Relaxed surfaces of CaKBa3B3N6 (R-3m)

Miller indices refer to the conventional cell with roughly a = 11.1 Å, c = 6.8 Å. A slab's termination, or an adsorbate's site, needn't be the most stable one. Unless it was free, the lattice is the bulk crystal's, which may come from another functional.

A (41-50) slab (15 B, 15 Ba, 5 Ca, 5 K and 30 N atoms), relaxed in r2SCAN with the first 26 atoms held:
70
Lattice="6.7856 0 0 2.2619 17.0242 0 0 0 27.0314" pbc="T T F"
Ba 1.131 6.688 11.761
B 4.524 6.688 11.761
B 2.262 15.2 11.761
Ba 5.655 15.2 11.761
N 3.089 10.538 12.112
N 8.221 16.213 12.111
K 1.131 1.216 12.814
Ca 4.524 1.216 12.814
N 5.35 6.891 12.813
B 2.262 9.728 12.814
Ba 5.655 9.728 12.814
N 5.959 12.566 12.815
N 3.089 3.244 13.516
N 1.435 8.918 13.515
B 2.262 4.256 13.867
Ba 5.655 4.256 13.867
Ba 3.393 12.768 13.867
B 6.786 12.768 13.867
N 1.435 5.268 14.218
N 5.35 16.618 14.219
N 5.959 1.622 14.921
K 3.393 7.296 14.92
Ca 6.786 7.296 14.92
N 7.612 12.971 14.919
B 4.524 15.808 14.92
Ba 7.916 15.808 14.92
Ba 3.513 14.833 8.313
N 7.696 15.006 8.523
K 5.695 6.182 8.709
Ca 2.123 6.111 8.861
B 6.65 14.27 8.875
N 1.523 0.211 8.995
N 7.763 8.001 9.181
N 5.619 13.558 9.393
Ba 5.729 0.454 9.519
B 6.856 8.944 9.575
Ba 3.393 9.189 9.831
B 2.408 0.567 9.91
N 0.795 4.637 9.857
N 5.955 9.804 10.055
B 6.73 3.79 10.512
N 3.726 6.555 10.642
K 7.825 12.274 10.638
N 3.299 0.892 10.873
Ba 3.186 3.501 10.869
Ca 4.581 12.305 10.89
N 5.906 2.997 11.201
N 3.059 14.156 11.407
N 3.715 14.97 15.612
N 5.446 9.417 15.668
B 6.856 1.782 15.905
B 4.645 10.465 15.972
N 5.417 5.872 16.128
Ba 1.409 10.16 16.134
N 3.83 11.512 16.217
Ba 3.634 1.779 16.433
B 4.545 5.06 16.769
Ca 2.466 13.415 16.781
N 0.924 1.939 16.92
N 1.102 7.506 16.922
K 5.736 13.523 16.976
Ba 1.143 4.697 17.141
N 3.681 4.272 17.384
B 2.023 8.008 17.772
N 8.093 14.981 17.834
Ba 5.264 7.89 18.021
B 7.035 15.801 18.027
N 5.95 16.564 18.029
Ba 3.372 16.725 18.22
N 2.917 8.761 18.383

A (10-10) slab (12 B, 12 Ba, 4 Ca, 4 K and 24 N atoms), relaxed in r2SCAN with the first 18 atoms held:
56
Lattice="6.7856 0 0 0 11.145 0 0 0 28.6691" pbc="T T F"
B 0 0 12.726
Ba 3.393 0 12.726
Ca 0 5.572 12.726
K 3.393 5.572 12.726
N 0.827 0 13.797
N 5.35 3.714 13.799
N 5.35 7.431 13.799
Ba 1.131 2.786 14.335
B 4.524 2.786 14.335
Ba 1.131 8.359 14.335
B 4.524 8.359 14.335
N 3.697 1.858 14.87
N 1.435 5.572 14.872
N 3.697 9.287 14.87
Ca 2.262 0 15.943
K 5.655 0 15.943
B 2.262 5.572 15.943
Ba 5.655 5.572 15.943
B 6.597 9.048 7.942
Ba 3.134 8.262 8.055
N 5.526 9.659 8.342
N 3.535 5.99 9.007
N 5.99 2.278 9.247
Ba 1.118 4.952 9.336
K 1.074 0.233 9.577
Ca 4.578 0.257 9.668
B 4.557 5.73 9.818
N 3.025 9.368 10.517
N 5.571 5.578 10.703
N 3.005 1.793 10.767
Ba 5.702 8.346 10.98
B 2.232 8.428 11.107
B 2.213 2.765 11.24
Ba 5.52 2.877 11.219
N 1.425 3.757 11.709
N 1.437 7.515 11.697
N 5.942 11.129 11.673
N 0.825 1.942 16.972
N 3.105 5.556 16.996
N 0.837 9.329 16.96
B 0.048 8.338 17.43
Ba 3.527 8.45 17.45
B 0.029 2.856 17.563
Ba 3.345 2.774 17.689
N 6.043 7.366 17.903
N 3.476 0.006 17.966
N 6.022 3.796 18.152
B 4.491 0.158 18.851
Ca 4.469 5.829 19.001
K 1.187 5.806 19.092
Ba 1.144 10.525 19.333
N 3.057 7.851 19.422
N 5.512 0.417 19.662
N 3.522 4.087 20.328
Ba 5.913 2.689 20.614
B 2.45 3.476 20.727

A (41-50) slab (15 B, 15 Ba, 5 Ca, 5 K and 30 N atoms), relaxed in r2SCAN with the first 26 atoms held:
70
Lattice="6.7856 0 0 2.2619 17.0242 0 0 0 27.0324" pbc="T T F"
N 3.089 0.81 12.111
Ba 3.393 3.648 12.112
B 6.786 3.648 12.112
N 3.697 6.486 12.113
Ca 4.524 12.16 12.112
K 7.916 12.16 12.112
N 5.959 2.838 12.814
N 3.089 14.188 12.815
Ba 1.131 6.688 13.166
B 4.524 6.688 13.166
B 2.262 15.2 13.166
Ba 5.655 15.2 13.166
N 3.089 10.538 13.517
N 8.221 16.213 13.516
K 1.131 1.216 14.219
Ca 4.524 1.216 14.219
N 5.35 6.891 14.218
B 2.262 9.728 14.219
Ba 5.655 9.728 14.219
N 5.959 12.566 14.22
N 3.089 3.244 14.921
N 1.435 8.918 14.92
B 2.262 4.256 15.272
Ba 5.655 4.256 15.272
Ba 3.393 12.768 15.272
B 6.786 12.768 15.272
K 3.336 0.09 7.985
Ca 6.436 0.205 8.302
N 1.648 12.232 8.357
N 5.281 2.162 8.697
Ba 6.054 11.603 8.888
Ba 1.105 3.072 9.029
B 4.44 3.193 8.952
B 2.553 11.788 9.199
N 3.59 4.193 9.291
N 7.469 15.694 9.337
N 1.449 0.571 9.941
B 6.671 14.753 9.907
Ba 3.112 14.385 10.005
K 5.638 6.105 10.118
N 3.484 11.652 10.176
Ca 2.308 6.025 10.265
N 7.739 7.871 10.487
N 5.885 13.847 10.51
B 6.914 8.912 10.783
B 2.294 0.673 11.032
N 6.112 9.938 11.12
Ba 3.297 9.237 11.191
Ba 5.738 0.586 11.323
N 0.797 4.418 11.307
N 1.464 5.322 15.512
N 5.559 16.791 15.454
B 4.607 15.987 15.966
N 5.805 1.573 16.11
Ca 6.79 7.279 16.265
N 7.614 13.003 16.284
N 3.66 15.161 16.366
K 3.468 7.341 16.487
Ba 7.978 15.73 16.546
N 5.742 9.225 16.887
B 6.674 1.871 17.092
B 4.649 9.979 17.129
N 3.542 10.702 17.201
Ba 3.314 1.914 17.46
N 5.691 5.77 17.607
Ba 7.811 10.803 17.589
N 0.755 2.216 18.038
B 4.629 5.108 18.112
N 3.56 4.404 18.473
Ba 0.982 4.572 18.809

A (11-20) slab (6 B, 6 Ba, 2 Ca, 2 K and 12 N atoms), relaxed in r2SCAN with the first 12 atoms held:
28
Lattice="6.7856 0 0 2.2619 6.4345 0 0 0 25.0866" pbc="T T F"
Ca 0 0 11.614
K 3.393 0 11.614
N 5.35 2.146 11.614
Ba 1.131 3.217 11.614
B 4.524 3.217 11.614
N 3.697 4.289 11.614
N 1.435 1.073 13.472
N 7.612 5.362 13.472
B 2.262 1.609 14.4
Ba 5.655 1.609 14.4
Ba 3.393 4.826 14.4
B 6.786 4.826 14.4
N 3.059 2.254 8.466
N 5.988 4.18 8.466
Ba 5.567 1.611 8.664
Ba 3.48 4.824 8.664
B 2.162 1.591 9.176
B 6.885 4.843 9.176
N 1.265 0.965 9.961
N 7.783 5.469 9.961
N 3.059 2.097 15.419
N 5.989 4.337 15.419
Ca 4.524 3.217 16.939
Ba 3.393 0 17.128
B 0 0 17.202
N 5.933 1.064 17.153
K 1.131 3.217 17.23
N 3.115 5.371 17.153

A (32-51) slab (15 B, 15 Ba, 5 Ca, 5 K and 30 N atoms), relaxed in r2SCAN with the first 28 atoms held:
70
Lattice="6.8205 0 0 -2.2154 16.9463 0 0 0 27.0252" pbc="T T F"
B 2.303 6.641 11.736
Ba 5.713 6.641 11.736
K 1.195 15.114 11.736
B 4.605 15.114 11.736
N 3.808 10.537 12.11
N -1.479 16.186 12.109
Ca 2.285 1.19 12.788
Ba 5.695 1.19 12.788
N 1.523 6.904 12.81
Ba 1.177 9.664 12.788
B 4.588 9.664 12.788
N 0.832 12.423 12.766
N 3.834 3.141 13.467
N 5.367 8.79 13.466
K 1.16 4.213 13.841
B 4.57 4.213 13.841
B 0.052 12.686 13.841
Ba 3.463 12.686 13.841
N 5.307 5.285 14.214
N 1.558 16.583 14.215
N 0.797 1.522 14.872
Ca 0.035 7.236 14.893
Ba 3.445 7.236 14.893
N -0.727 12.95 14.915
Ba -1.073 15.709 14.893
B 2.337 15.709 14.893
N 1.583 9.187 15.573
N 3.117 14.835 15.572
Ba 3.279 14.781 8.312
N -0.943 14.715 8.496
Ba 1.103 6.186 8.685
Ca 4.632 6.17 8.818
B 0.193 14.115 8.822
N 5.383 0.231 9.051
N -0.779 7.887 9.175
N 1.222 13.428 9.361
Ba 1.172 0.322 9.483
B -0.036 8.964 9.601
K 3.413 9.178 9.732
N 6.084 4.669 9.753
B 4.451 0.593 9.917
N 0.714 9.943 10.09
B 0.029 3.737 10.416
N 3.02 6.421 10.578
Ba -0.963 12.235 10.598
N 3.542 0.949 10.851
Ba 3.512 3.562 10.867
Ca 2.316 12.226 10.898
N 0.797 2.887 11.091
N 3.893 14.013 11.374
B -0.088 1.784 15.853
B 2.225 10.323 15.93
K -1.245 10.171 15.973
N 1.379 5.944 16.248
N 2.88 11.466 16.235
Ba 3.206 1.694 16.437
Ca 4.405 13.24 16.747
N 5.862 2.041 16.82
B 2.246 5.057 16.787
N 5.58 7.546 16.776
Ba 1.141 13.559 17.017
Ba 5.698 4.642 17.137
N 3.146 4.221 17.266
B 4.687 7.87 17.737
N 0.821 16.298 17.815
N -1.249 14.673 17.881
B -0.305 15.631 18.002
Ba 1.333 7.931 18.097
K 3.514 16.668 18.261
N 3.758 8.226 18.603

A (10-11) slab (12 B, 12 Ba, 4 Ca, 4 K and 24 N atoms), relaxed in r2SCAN with the first 20 atoms held:
56
Lattice="7.8656 0 0 0 11.145 0 0 0 27.0223" pbc="T T F"
N 3.911 1.858 11.72
N 7.843 3.714 11.72
N 7.843 7.431 11.72
N 3.911 9.287 11.72
B 0.03 0 13.511
N 1.382 0 13.451
Ca 3.963 0 13.511
Ba 1.997 2.786 13.511
Ba 5.929 2.786 13.511
Ca 0.03 5.572 13.511
B 3.963 5.572 13.511
N 5.315 5.572 13.451
Ba 1.997 8.359 13.511
Ba 5.929 8.359 13.511
N 6.544 0 13.571
N 2.611 5.572 13.571
N 4.015 1.858 15.302
N 0.083 3.714 15.302
N 0.083 7.431 15.302
N 4.015 9.287 15.302
N 1.276 5.572 7.915
N 6.435 5.572 7.919
B 7.766 5.572 7.855
Ba 1.599 3.024 8.119
Ba 1.599 8.121 8.119
Ca 4.117 5.572 8.29
N 3.753 3.658 9.686
N 3.753 7.487 9.686
N 0.271 1.851 9.829
N 0.271 9.294 9.829
K 6.042 0 10.469
Ba 6.127 5.572 10.625
B 3.86 2.749 10.694
B 3.86 8.396 10.694
Ba 1.898 0 10.773
B 0.09 2.779 10.772
B 0.09 8.366 10.772
K 2.045 5.572 10.861
Ba 5.937 0 16.233
B 3.99 2.806 16.245
K 5.895 5.572 16.232
B 3.99 8.339 16.245
K 2.148 0 16.307
B 7.801 2.85 16.336
B 7.801 8.295 16.336
Ba 2.191 5.572 16.475
N 4.037 3.75 17.192
N 4.037 7.395 17.192
N 7.597 1.955 17.344
N 7.597 9.19 17.344
Ca 0.385 0 18.689
Ba 5.455 2.619 18.905
Ba 5.455 8.526 18.905
N 5.313 0 19.021
N 2.611 0 19.118
B 3.936 0 19.118
